Relaxed structures from a DFT study of an O vacancy in amorphous Ga-Zn oxide (Ga:Zn = 5:1)

They can include metastable forms and reference structures, such as a clean host or a free molecule. Learned potentials proposed many of the starting structures, and made any amorphous part.

A periodic cell (Ga60O101Zn12, charge +2), relaxed in r2SCAN:
173
Lattice="12.8269 0 0 0 12.8269 0 0 0 12.8269" pbc="T T T"
O 8.5 0.9 0.163
O 5.293 6.025 0.179
Ga 5.216 12.696 0.158
Ga 1.495 3.995 0.335
O 8.006 5.185 0.325
O 2.407 8.961 0.391
Ga 8.512 9.201 0.621
O 11.007 1.22 0.709
O 6.593 2.779 0.744
Ga 6.219 4.577 0.788
O 10.346 8.834 0.856
Ga 3.747 10.108 0.867
O 12.577 4.764 1.044
Ga 1.113 11.793 1.003
O 12.779 7.468 1.116
O 0.057 10.274 1.179
O 2.216 5.496 1.347
Ga 5.685 7.748 1.303
Ga 12.781 1.707 1.376
O 4.294 0.934 1.472
Ga 3.546 2.552 1.461
Ga 11.011 10.498 1.51
O 6.446 12.332 1.484
Ga 9.447 1.482 1.678
Ga 1.092 8.812 1.674
Ga 11.037 4.035 1.755
O 2.708 11.416 1.784
O 7.41 8.287 1.859
O 9.181 10.796 1.916
O 1.778 2.826 1.983
Zn 6.284 1.317 2.132
Ga 8.559 4.933 2.066
Ga 0.622 6.075 2.113
O 9.327 3.249 2.207
O 4.891 9.507 2.195
O 0.418 0.167 2.289
O 4.564 3.919 2.315
O 10.182 5.723 2.359
Ga 3.555 5.547 2.559
O 4.723 6.899 2.633
O 11.859 2.636 2.73
O 6.864 5.036 2.652
Zn 5.822 11.145 2.855
O 1.704 7.774 3.067
O 8.955 0.686 3.239
O 11.515 10.889 3.35
Zn 3.034 12.687 3.396
Ga 8.81 11.69 3.461
Ga 7.748 8.809 3.613
O 6.715 2.276 3.695
Ga 5.875 3.898 3.735
O 12.609 5.854 3.723
Ga 10.809 6.817 3.754
Zn 4.567 8.43 3.813
Ga 12.644 12.232 3.921
Zn 1.883 3.282 3.961
O 9.455 8.278 4.038
O 7.354 10.633 3.978
O 11.933 8.285 4.085
O 4.621 11.866 4.144
O 2.856 5.095 4.243
O 3.092 1.772 4.305
Ga 11.7 2.257 4.541
O 6.383 8.176 4.639
Ga 10.727 9.628 4.611
O 1.482 11.956 4.631
Ga 8.272 1.851 4.713
Ga 0.753 7.623 4.658
O 0.266 3.365 5.033
O 9.624 11.127 5.049
O 11.698 0.49 5.09
O 10.018 2.634 5.263
O 5.406 4.715 5.337
O 10.616 5.722 5.29
O 3.652 7.724 5.312
Ga 12.437 5.018 5.596
Ga 3.861 5.879 5.587
O 8.122 0.288 5.773
O 1.262 9.092 5.818
Ga 4.973 11.82 5.905
Ga 3.53 1.718 6.06
O 7.483 2.903 6.122
O 0.704 6.428 6.111
Ga 8.131 11.056 6.247
Zn 10.134 0.08 6.436
O 7.589 6.221 6.409
Ga 6.898 7.97 6.362
Ga 1.923 11.885 6.391
O 5.032 0.749 6.49
Ga 3.034 8.992 6.489
O 11.15 9.472 6.471
O 3.472 10.798 6.515
Ga 6.84 4.505 6.644
Ga 9.421 5.937 6.63
O 8.337 9.097 6.709
O 6.352 11.024 6.815
Zn 6.848 1.242 7.005
O 2.296 0.703 7.08
Ga 10.149 3.067 7.096
Ga 0.027 9.593 7.082
O 11.804 4.026 7.234
O 3.194 3.028 7.354
O 3.979 5.946 7.437
O 5.581 8.478 7.53
Ga 9.893 8.729 7.647
O 9.072 4.426 7.668
O 0.783 11.183 7.667
O 9.239 11.571 7.684
Zn 1.186 7.093 7.887
O 10.015 1.472 7.979
O 10.077 6.953 7.986
O 2.798 8.224 8.132
Ga 4.126 4.306 8.23
O 6.019 4.256 8.296
Ga 5.859 10.177 8.471
O 12.782 8.535 8.556
Ga 2.399 1.684 8.698
Ga 4.445 7.542 8.7
O 7.141 0.986 8.849
Ga 12.744 4.077 8.829
O 1.11 5.485 8.87
O 4.784 11.583 9.207
Zn 9.873 5.356 9.276
Ga 8.867 1.075 9.395
O 10.09 9.414 9.378
Ga 8.937 10.905 9.352
O 0.979 2.71 9.5
O 7.349 10.059 9.525
Ga 1.114 11.451 9.509
Zn 5.474 0.499 9.658
O 3.969 1.778 9.748
O 1.602 0.334 9.84
Ga 6.563 4.979 9.933
O 4.885 9.078 9.941
Ga 11.836 9.272 9.934
O 11.386 4.441 10.027
O 3.547 4.452 9.989
O 5.441 6.5 9.986
O 12.22 11.092 10.106
O 8.246 5.569 10.283
Ga 2.083 5.508 10.405
O 2.176 10.27 10.418
Ga 3.968 10.595 10.521
O 9.175 12.336 10.49
O 11.55 1.083 10.82
O 8.814 2.299 10.845
O 2.87 7.088 10.947
Ga 0.588 1.474 10.958
Ga 4.265 3.058 11.028
O 6.068 3.622 11.122
Zn 6.756 9.199 11.194
O 12.549 8.471 11.384
Zn 1.695 8.623 11.416
Ga 11.748 12.17 11.54
O 5.918 0.836 11.593
O 0.872 4.98 11.649
Ga 4.624 7.051 11.584
Ga 11.81 4.883 11.808
Ga 7.219 2.149 11.928
Ga 10.381 2.074 11.902
Ga 8.72 6.31 11.904
O 10.628 6.377 11.947
O 8.121 7.999 12.02
O 4.322 11.223 12.276
O 0.585 12.567 12.273
O 7.729 10.536 12.405
Ga 8.787 11.991 12.379
O 5.218 8.552 12.509
O 0.568 2.414 12.562
O 3.305 3.287 12.58
O 10.639 3.72 12.66
Ga 11.483 7.802 12.724
O 10.577 11.415 12.672

A periodic cell (Ga60O101Zn12, charge +2), relaxed in HSE06:
173
Lattice="12.8269 0 0 0 12.8269 0 0 0 12.8269" pbc="T T T"
O 8.548 0.917 0.148
Ga 5.241 12.694 0.144
O 5.292 6.018 0.166
Ga 1.485 3.996 0.338
O 8.016 5.205 0.325
O 2.402 8.998 0.402
Ga 8.528 9.209 0.624
O 11.023 1.219 0.732
O 6.609 2.801 0.713
Ga 6.237 4.595 0.782
O 10.361 8.839 0.842
Ga 3.727 10.15 0.888
Ga 1.102 11.8 1.033
O 12.579 4.761 1.05
O 12.786 7.464 1.106
O 0.058 10.279 1.215
Ga 5.682 7.771 1.282
O 4.33 0.97 1.413
Ga 12.787 1.708 1.389
Ga 3.548 2.563 1.435
O 2.207 5.489 1.358
Ga 11.011 10.492 1.523
O 6.451 12.346 1.488
Ga 9.465 1.474 1.691
Ga 11.042 4.03 1.749
Ga 1.087 8.807 1.674
O 7.405 8.302 1.847
O 2.707 11.456 1.799
O 9.189 10.759 1.946
O 1.791 2.821 1.983
Zn 6.279 1.346 2.104
Ga 8.568 4.924 2.058
Ga 0.617 6.076 2.116
O 9.334 3.245 2.192
O 4.89 9.517 2.175
O 0.415 0.172 2.316
O 4.565 3.916 2.313
O 10.183 5.71 2.371
Ga 3.562 5.544 2.546
O 6.873 5.031 2.638
O 4.718 6.907 2.599
O 11.861 2.643 2.734
Zn 5.817 11.16 2.854
O 1.683 7.777 3.07
O 8.954 0.678 3.238
O 11.51 10.888 3.366
Ga 8.803 11.685 3.464
Zn 3.001 12.663 3.458
Ga 7.753 8.816 3.598
O 6.728 2.288 3.679
Ga 5.882 3.902 3.721
O 12.604 5.861 3.722
Ga 10.803 6.811 3.759
Zn 4.594 8.42 3.802
Ga 12.628 12.233 3.938
Zn 1.892 3.276 3.965
O 9.45 8.275 4.035
O 7.347 10.632 3.969
O 11.917 8.28 4.093
O 2.873 5.095 4.232
O 4.605 11.839 4.158
O 3.068 1.75 4.34
Ga 11.696 2.263 4.541
O 6.402 8.173 4.631
Ga 10.715 9.625 4.613
Ga 8.268 1.852 4.713
Ga 0.734 7.623 4.657
O 1.452 11.944 4.67
O 0.259 3.372 5.023
O 9.608 11.118 5.05
O 11.691 0.501 5.093
O 10.014 2.633 5.265
O 5.413 4.728 5.313
O 10.617 5.72 5.293
O 3.665 7.734 5.305
Ga 12.435 5.018 5.591
Ga 3.866 5.889 5.569
O 8.124 0.294 5.769
O 1.251 9.081 5.828
Ga 4.966 11.804 5.914
Ga 3.521 1.699 6.086
O 7.47 2.911 6.109
O 0.697 6.426 6.103
Ga 8.129 11.05 6.252
Zn 10.122 0.089 6.445
O 7.593 6.215 6.4
Ga 6.911 7.966 6.353
Ga 1.915 11.879 6.421
O 5.028 0.733 6.485
Ga 3.021 8.985 6.48
O 11.147 9.479 6.471
O 3.461 10.79 6.521
Ga 6.826 4.509 6.627
Ga 9.418 5.929 6.626
O 8.34 9.095 6.71
O 6.351 11.013 6.815
Zn 6.843 1.246 6.994
O 2.298 0.689 7.113
Ga 10.16 3.066 7.096
Ga 0.02 9.594 7.086
O 11.813 4.015 7.229
O 3.204 3.008 7.377
O 3.976 5.941 7.412
O 5.603 8.469 7.528
Ga 9.896 8.729 7.643
O 9.083 4.422 7.661
O 0.778 11.174 7.69
O 9.23 11.571 7.682
Zn 1.176 7.086 7.882
O 10.013 1.479 7.983
O 10.063 6.955 7.974
O 2.803 8.204 8.116
Ga 4.117 4.316 8.22
O 6.009 4.273 8.279
Ga 5.867 10.167 8.477
O 12.771 8.531 8.55
Ga 2.391 1.681 8.724
Ga 4.454 7.545 8.682
O 7.139 1.001 8.838
Ga 12.741 4.079 8.827
O 1.103 5.486 8.879
O 4.806 11.576 9.222
Zn 9.859 5.361 9.268
Ga 8.938 10.904 9.346
Ga 8.859 1.082 9.39
O 10.101 9.424 9.364
O 0.961 2.705 9.5
O 7.358 10.051 9.526
Ga 1.111 11.451 9.53
Zn 5.478 0.504 9.661
O 3.951 1.765 9.784
O 1.576 0.337 9.858
Ga 6.556 4.982 9.919
O 4.882 9.076 9.918
Ga 11.838 9.27 9.933
O 3.531 4.456 9.973
O 11.383 4.458 10.014
O 5.422 6.49 9.971
O 12.228 11.082 10.135
O 8.234 5.575 10.284
Ga 2.072 5.511 10.414
O 2.189 10.274 10.418
Ga 3.981 10.588 10.525
O 9.166 12.338 10.476
O 8.812 2.3 10.838
O 11.541 1.07 10.852
Ga 0.568 1.484 10.964
Ga 4.249 3.08 11.02
O 2.86 7.077 10.977
O 6.057 3.615 11.089
Zn 6.782 9.199 11.201
O 12.547 8.467 11.38
Zn 1.7 8.632 11.425
O 5.973 0.807 11.585
O 0.86 4.965 11.647
Ga 4.622 7.04 11.574
Ga 11.764 12.163 11.568
Ga 11.801 4.871 11.794
Ga 10.355 2.047 11.926
Ga 7.218 2.163 11.903
Ga 8.727 6.317 11.898
O 10.632 6.368 11.953
O 8.155 8.01 12.019
O 4.331 11.221 12.283
O 0.59 12.557 12.298
O 7.752 10.545 12.411
Ga 8.796 12.004 12.357
O 5.242 8.535 12.474
O 0.583 2.4 12.576
O 3.296 3.312 12.57
O 10.657 3.699 12.656
Ga 11.488 7.795 12.719
O 10.575 11.431 12.694

A periodic cell (Ga60O101Zn12, charge +2), relaxed in r2SCAN:
173
Lattice="12.8269 0 0 0 12.8269 0 0 0 12.8269" pbc="T T T"
O 5.438 6.115 0.074
O 8.136 5.062 0.183
Ga 1.513 4.112 0.346
O 4.351 8.325 0.303
Ga 5.116 12.807 0.326
Ga 8.26 9.12 0.433
O 10.086 8.816 0.531
Ga 6.332 4.603 0.619
O 6.625 2.775 0.721
Ga 1.061 11.557 0.67
O 11.279 0.912 0.867
Ga 10.693 10.527 0.907
O 12.561 4.931 0.974
Ga 3.818 9.905 1.042
O 12.45 10.466 1.085
O 12.573 7.744 1.344
Ga 0.292 1.672 1.366
O 2.194 5.624 1.396
Ga 5.645 7.489 1.373
O 2.05 10.187 1.448
O 3.884 0.803 1.496
Ga 3.616 2.586 1.492
O 6.464 12.502 1.525
O 9.176 10.964 1.747
O 7.26 8.368 1.817
Ga 8.74 4.75 1.908
O 1.025 0.035 2.037
Zn 7.197 1.398 2.004
O 1.836 2.935 1.991
Ga 0.602 6.296 2.132
O 4.593 3.954 2.343
Ga 11.398 4.306 2.295
O 10.131 5.885 2.314
Ga 0.544 9.197 2.271
Ga 10.533 1.546 2.446
O 9.704 3.31 2.537
O 7.002 5.026 2.467
O 4.875 9.746 2.504
Ga 3.532 5.527 2.611
O 12.137 2.612 2.667
O 4.76 6.834 2.83
O 8.901 0.791 3.025
Zn 5.83 11.394 2.966
O 1.461 7.761 3.201
Ga 8.935 11.792 3.336
Zn 3.07 0.296 3.466
O 12.44 5.411 3.546
Ga 0.098 12.105 3.54
Ga 6.016 3.972 3.637
Ga 7.769 8.92 3.556
O 12.49 10.318 3.625
O 6.886 2.378 3.687
O 11.516 0.426 3.761
Ga 10.531 6.797 3.858
O 9.507 8.427 3.869
Zn 4.671 8.498 3.926
O 7.463 10.762 3.929
Zn 1.825 3.403 3.982
O 4.449 11.978 4.147
O 3.183 2.052 4.348
O 2.862 5.148 4.313
O 11.841 7.963 4.444
Ga 10.956 9.623 4.596
Ga 8.397 1.864 4.677
O 6.509 8.225 4.674
O 1.469 12.426 4.7
O 9.871 11.137 4.786
Ga 0.78 7.587 4.899
Ga 11.939 1.793 4.985
O 0.285 3.198 5.132
O 10.18 2.385 5.277
O 5.607 4.755 5.304
O 10.412 5.56 5.294
O 3.745 7.732 5.393
Ga 12.259 4.838 5.488
Ga 4.029 5.888 5.538
O 8.093 0.283 5.603
Ga 4.907 11.868 5.876
O 1.398 9.01 5.967
Ga 8.26 11.209 5.976
Ga 3.57 1.833 6.092
O 0.486 6.245 6.117
O 7.791 2.943 6.218
Ga 7.064 8.024 6.393
O 12.21 0.632 6.453
O 5.021 0.801 6.46
O 8.498 9.188 6.534
O 11.379 9.755 6.495
Ga 1.052 12.673 6.461
O 7.746 6.293 6.597
Ga 3.153 8.978 6.633
O 6.497 11.209 6.647
Ga 6.989 4.542 6.703
Zn 6.871 1.165 6.864
Ga 9.582 5.948 6.914
O 4.049 10.545 6.867
Ga 9.878 3.051 6.994
Zn 10.565 0.047 7.13
O 2.354 0.862 7.148
O 11.607 4.03 7.196
Ga 0.239 9.752 7.162
O 3.223 3.153 7.352
O 4.122 5.951 7.387
Ga 10.031 8.95 7.496
O 9.33 11.54 7.528
O 5.772 8.454 7.641
O 10.614 7.205 7.712
O 1.035 11.291 7.7
Zn 12.598 6.901 7.827
O 9.047 4.456 7.863
O 9.87 1.601 8.131
Ga 5.699 10.362 8.122
Ga 4.195 4.345 8.251
O 6.073 4.279 8.33
O 3.04 8.308 8.344
Ga 4.596 7.377 8.574
O 6.913 1.048 8.745
Ga 2.375 1.878 8.713
O 0.122 8.694 8.694
Ga 12.517 4.096 8.807
O 0.73 5.64 8.887
O 7.238 10.078 9.196
Ga 8.799 10.954 9.169
O 10.018 9.497 9.29
Ga 8.59 1.201 9.383
O 0.911 2.863 9.437
O 4.844 11.496 9.409
Ga 1.207 11.598 9.585
Zn 5.349 0.516 9.708
O 1.5 0.529 9.788
O 3.921 1.873 9.796
Zn 9.431 4.146 9.811
O 3.398 4.505 9.921
Zn 1.818 8.531 9.909
O 12.206 11.213 9.864
Ga 6.503 5.043 9.997
O 5.34 6.49 10.025
Ga 11.72 9.414 9.984
O 11.288 4.216 10.154
O 8.209 5.589 10.231
Ga 1.89 5.55 10.303
O 8.863 12.406 10.277
O 2.251 10.363 10.431
O 4.923 8.94 10.604
O 8.574 2.549 10.662
Zn 6.872 9.176 10.817
Ga 4.062 10.571 10.774
O 11.438 1.168 10.905
Ga 0.459 1.67 10.871
O 2.681 7.1 10.903
Ga 4.154 3.194 11.045
O 5.958 3.73 11.214
Ga 11.726 12.221 11.347
O 12.429 8.585 11.373
Ga 4.436 7.3 11.547
O 0.815 4.91 11.61
O 5.849 0.821 11.661
Ga 8.758 6.322 11.827
Ga 7.162 2.171 11.878
Ga 11.723 4.741 11.935
O 7.81 7.883 11.926
O 10.625 6.328 11.982
O 0.612 12.404 12.002
O 10.351 11.369 12.132
Ga 8.572 12.053 12.143
O 7.586 10.524 12.244
Ga 10.315 1.855 12.301
O 0.725 2.395 12.539
O 4.199 11.241 12.562
O 8.629 0.986 12.709
O 3.348 3.424 12.658
Ga 11.485 7.793 12.697
O 10.587 3.557 12.765

A periodic cell (Ga60O101Zn12, charge +2), relaxed in HSE06:
173
Lattice="12.8269 0 0 0 12.8269 0 0 0 12.8269" pbc="T T T"
O 5.455 6.129 0.058
O 8.158 5.089 0.176
O 4.329 8.312 0.307
Ga 5.11 12.809 0.33
Ga 1.497 4.109 0.357
Ga 8.267 9.125 0.429
O 10.09 8.821 0.524
Ga 6.364 4.613 0.563
O 6.662 2.789 0.711
Ga 1.052 11.56 0.691
O 11.288 0.913 0.902
Ga 10.693 10.528 0.903
O 12.547 4.927 0.976
Ga 3.808 9.895 1.038
O 12.446 10.468 1.094
O 12.581 7.747 1.334
Ga 0.296 1.677 1.391
O 2.18 5.613 1.412
Ga 5.641 7.49 1.364
O 2.045 10.187 1.447
O 3.881 0.814 1.49
Ga 3.603 2.59 1.492
O 6.449 12.522 1.537
O 7.253 8.38 1.804
O 9.19 10.953 1.759
Ga 8.742 4.757 1.9
Zn 7.183 1.413 2.02
O 1.83 2.932 2.001
O 1.015 0.033 2.052
Ga 0.593 6.3 2.132
Ga 11.4 4.316 2.312
O 10.125 5.884 2.334
Ga 0.542 9.197 2.27
O 4.574 3.94 2.365
O 6.999 5.022 2.434
Ga 10.537 1.558 2.471
O 9.715 3.32 2.518
O 4.865 9.741 2.495
Ga 3.529 5.518 2.611
O 12.135 2.622 2.677
O 4.76 6.822 2.814
O 8.905 0.796 3.03
Zn 5.826 11.382 2.96
O 1.444 7.763 3.204
Ga 8.929 11.797 3.33
Zn 3.078 0.294 3.487
O 12.438 5.421 3.547
Ga 7.775 8.923 3.543
Ga 6.02 3.989 3.618
O 12.487 10.323 3.622
Ga 0.095 12.108 3.556
O 6.9 2.404 3.691
O 11.527 0.442 3.779
Ga 10.524 6.802 3.867
O 9.506 8.429 3.868
Zn 4.693 8.48 3.917
O 7.465 10.76 3.915
Zn 1.828 3.407 3.997
O 4.448 11.962 4.149
O 2.869 5.152 4.316
O 3.158 2.039 4.379
O 11.833 7.97 4.437
Ga 10.952 9.628 4.588
Ga 8.388 1.863 4.689
O 6.529 8.221 4.666
O 1.46 12.414 4.719
O 9.862 11.135 4.776
Ga 0.763 7.591 4.899
Ga 11.932 1.803 5.005
O 0.269 3.211 5.13
O 10.168 2.387 5.285
O 5.62 4.769 5.289
O 10.415 5.569 5.302
O 3.767 7.73 5.395
Ga 12.252 4.846 5.496
Ga 4.041 5.888 5.53
O 8.071 0.278 5.587
Ga 4.907 11.851 5.873
O 1.404 8.998 5.973
Ga 8.261 11.212 5.967
Ga 3.556 1.82 6.114
O 0.47 6.255 6.116
O 7.775 2.938 6.229
O 5.002 0.781 6.448
Ga 7.074 8.025 6.385
O 12.21 0.643 6.464
O 8.506 9.185 6.533
O 11.388 9.748 6.485
Ga 1.046 12.681 6.471
O 7.745 6.29 6.595
Ga 3.161 8.969 6.627
O 6.497 11.19 6.632
Ga 6.984 4.542 6.701
Zn 6.848 1.162 6.851
Ga 9.575 5.949 6.916
O 4.057 10.532 6.866
Ga 9.88 3.054 7.001
Zn 10.566 0.062 7.151
O 2.337 0.869 7.174
O 11.61 4.019 7.202
Ga 0.245 9.75 7.154
O 3.238 3.136 7.376
O 4.123 5.939 7.376
Ga 10.041 8.946 7.483
O 9.333 11.541 7.51
O 5.787 8.448 7.638
O 10.608 7.204 7.709
O 1.025 11.293 7.696
Zn 12.595 6.891 7.839
O 9.048 4.458 7.854
O 9.853 1.607 8.135
Ga 5.706 10.359 8.117
Ga 4.191 4.348 8.259
O 6.068 4.29 8.333
O 3.061 8.297 8.335
Ga 4.611 7.363 8.549
O 6.902 0.984 8.724
Ga 2.377 1.88 8.737
O 0.129 8.695 8.684
Ga 12.514 4.083 8.815
O 0.725 5.626 8.896
Ga 8.801 10.95 9.142
O 7.244 10.078 9.188
O 10.035 9.509 9.266
Ga 8.562 1.193 9.368
O 0.899 2.845 9.449
O 4.853 11.484 9.413
Ga 1.22 11.597 9.575
Zn 5.341 0.514 9.72
O 1.513 0.522 9.811
O 3.917 1.881 9.824
Zn 9.419 4.138 9.815
O 3.387 4.507 9.921
Zn 1.843 8.534 9.893
O 12.226 11.208 9.866
Ga 6.498 5.051 10
O 5.33 6.494 10.014
Ga 11.729 9.414 9.969
O 11.28 4.232 10.145
O 8.202 5.593 10.231
O 8.877 12.398 10.249
Ga 1.88 5.548 10.313
O 2.266 10.366 10.412
O 8.487 2.563 10.601
O 4.932 8.945 10.63
Zn 6.88 9.189 10.817
Ga 4.07 10.57 10.779
O 11.457 1.155 10.924
Ga 0.472 1.658 10.892
O 2.675 7.096 10.902
Ga 4.148 3.214 11.058
O 5.94 3.768 11.242
Ga 11.75 12.208 11.344
O 12.411 8.593 11.366
Ga 4.429 7.306 11.54
O 0.808 4.901 11.618
O 5.852 0.824 11.671
Ga 8.772 6.337 11.81
Ga 7.172 2.158 11.879
Ga 11.715 4.738 11.93
O 7.838 7.898 11.913
O 10.634 6.332 11.982
O 0.621 12.396 12.016
O 10.368 11.384 12.136
Ga 8.594 12.053 12.105
O 7.607 10.535 12.243
Ga 10.358 1.827 12.333
O 0.719 2.387 12.557
O 4.203 11.238 12.567
O 8.656 0.985 12.66
O 3.332 3.426 12.664
O 10.575 3.545 12.725
Ga 11.488 7.798 12.694

A periodic cell (Ga60O101Zn12, charge +2), relaxed in r2SCAN:
173
Lattice="12.8269 0 0 0 12.8269 0 0 0 12.8269" pbc="T T T"
O 8.737 0.781 0.011
O 5.43 5.774 0.03
Ga 6.529 4.351 0.082
O 5.228 8.208 0.082
O 8.271 5.046 0.162
Ga 5.087 12.563 0.174
Ga 1.54 4.025 0.345
Ga 8.324 8.893 0.421
O 2.425 8.953 0.406
O 6.775 2.645 0.664
O 12.503 6.486 0.708
O 10.118 8.691 0.707
Ga 4.126 9.505 0.765
O 3.539 0.588 0.916
O 11.161 1.323 0.942
Ga 1.88 12.429 0.911
O 12.514 9.367 1.054
Ga 0.084 1.987 1.205
O 12.552 3.823 1.271
Ga 3.606 2.396 1.371
O 2.206 5.536 1.357
Ga 5.975 6.982 1.385
Ga 10.932 10.305 1.365
O 9.148 11.015 1.65
O 6.169 12.545 1.631
Ga 1.334 9.536 1.78
O 1.944 2.889 1.943
Ga 8.789 4.908 1.938
O 7.401 8.123 1.861
Ga 0.847 6.602 2.025
O 0.723 0.492 2.105
Zn 6.98 1.367 2.106
O 2.158 11.132 2.208
O 4.578 3.68 2.383
O 7.04 5.187 2.43
O 10.18 6.005 2.404
O 4.75 9.637 2.444
Ga 10.249 1.683 2.472
O 9.919 3.496 2.539
Ga 3.545 5.262 2.544
Ga 11.551 4.609 2.559
O 4.719 6.645 2.692
O 1.576 8.049 2.966
Zn 5.58 11.282 2.981
O 8.729 0.795 3.064
O 11.558 10.966 3.075
Ga 8.733 11.744 3.249
Ga 12.515 12.495 3.425
Ga 6.032 4.092 3.511
O 12.583 5.953 3.45
Ga 7.705 8.887 3.545
O 6.888 2.503 3.683
O 11.486 1.158 3.756
Ga 10.659 7.075 3.847
Zn 4.674 8.302 3.78
O 7.288 10.703 3.775
Zn 2.592 12.442 3.815
Zn 1.751 3.248 3.87
O 9.49 8.585 3.909
O 2.805 4.98 4.249
O 12.621 3.581 4.261
O 11.927 8.388 4.259
O 4.326 11.885 4.283
O 2.705 1.656 4.409
Ga 10.808 9.899 4.528
Ga 8.227 1.815 4.738
Ga 0.831 7.886 4.679
O 6.485 8.121 4.661
O 9.617 11.34 4.833
O 0.894 12.111 4.76
O 5.498 4.812 5.167
O 10.604 5.768 5.238
O 3.613 7.686 5.239
Ga 11.739 2.311 5.327
O 9.887 2.519 5.399
Ga 12.443 5.171 5.408
Ga 3.857 5.858 5.493
O 7.888 0.343 5.74
O 1.432 9.251 5.812
O 0.778 6.522 5.941
Ga 4.862 11.818 5.989
Ga 3.426 1.722 6.052
Ga 8.229 11.285 6.141
O 7.519 2.962 6.332
Ga 7.087 7.983 6.382
O 11.255 9.945 6.391
O 4.913 0.776 6.496
O 12.078 0.885 6.497
Ga 3.161 8.962 6.529
Ga 0.806 12.73 6.478
Ga 6.72 4.635 6.584
O 7.739 6.206 6.566
O 8.441 9.248 6.563
O 6.463 11.178 6.699
O 12.247 3.855 6.771
Ga 9.632 5.906 6.865
O 4.025 10.483 6.947
Zn 6.689 1.177 7.038
Ga 0.143 9.791 7.006
O 2.264 0.716 7.136
Ga 9.265 2.862 7.095
Zn 10.563 0.045 7.21
O 3.148 3.053 7.322
O 4.141 5.891 7.322
Ga 10.045 8.902 7.427
O 5.749 8.388 7.598
O 10.5 7.211 7.66
O 0.744 11.364 7.705
O 9.249 11.648 7.703
Zn 1.145 7.137 7.831
O 9.386 4.427 7.899
O 2.895 8.084 8.124
O 9.799 1.555 8.241
O 5.981 4.158 8.24
Ga 4.08 4.302 8.211
Ga 5.781 10.245 8.162
O 0.058 8.658 8.416
Ga 12.77 4.13 8.519
Ga 4.541 7.421 8.636
Ga 2.389 1.711 8.714
O 1.182 5.508 8.776
O 6.962 0.908 8.87
O 10.146 9.436 9.245
O 0.916 2.737 9.315
O 7.292 9.978 9.261
Ga 8.896 10.797 9.324
O 4.867 11.4 9.362
Ga 8.651 0.857 9.498
Ga 1.211 11.442 9.545
Zn 5.342 0.385 9.721
O 1.536 0.377 9.847
O 3.954 1.761 9.759
O 11.516 4.503 9.761
Ga 6.551 4.896 9.841
Zn 9.677 3.952 9.932
O 3.469 4.405 9.95
O 5.411 6.355 9.938
Ga 11.882 9.226 9.852
O 12.309 11.038 10.095
O 8.26 5.3 10.197
O 4.892 8.761 10.323
O 2.248 10.154 10.312
Ga 2.018 5.502 10.4
O 9.037 12.175 10.511
Ga 4.02 10.384 10.601
Ga 0.465 1.634 10.762
O 8.703 2.251 10.752
Zn 6.83 9.109 10.898
Ga 4.224 3.069 11.014
O 11.588 0.912 11.053
O 6.054 3.607 11.141
O 2.834 6.994 11.084
O 12.582 8.358 11.263
Ga 4.651 7.083 11.531
Zn 1.67 8.602 11.461
O 5.861 0.684 11.638
O 0.835 4.845 11.641
Ga 11.772 4.942 11.589
Ga 8.855 6.237 11.659
O 10.655 6.459 11.726
Ga 12.072 12.004 11.655
O 7.841 7.73 11.862
Ga 7.332 1.752 11.957
O 10.549 3.63 12.009
Ga 10.292 1.838 12.127
O 7.723 10.361 12.291
O 0.936 12.035 12.292
O 0.976 2.206 12.415
O 4.356 10.97 12.394
Ga 8.905 11.767 12.53
O 3.455 3.382 12.625
O 10.731 11.293 12.59
Ga 11.604 7.842 12.777
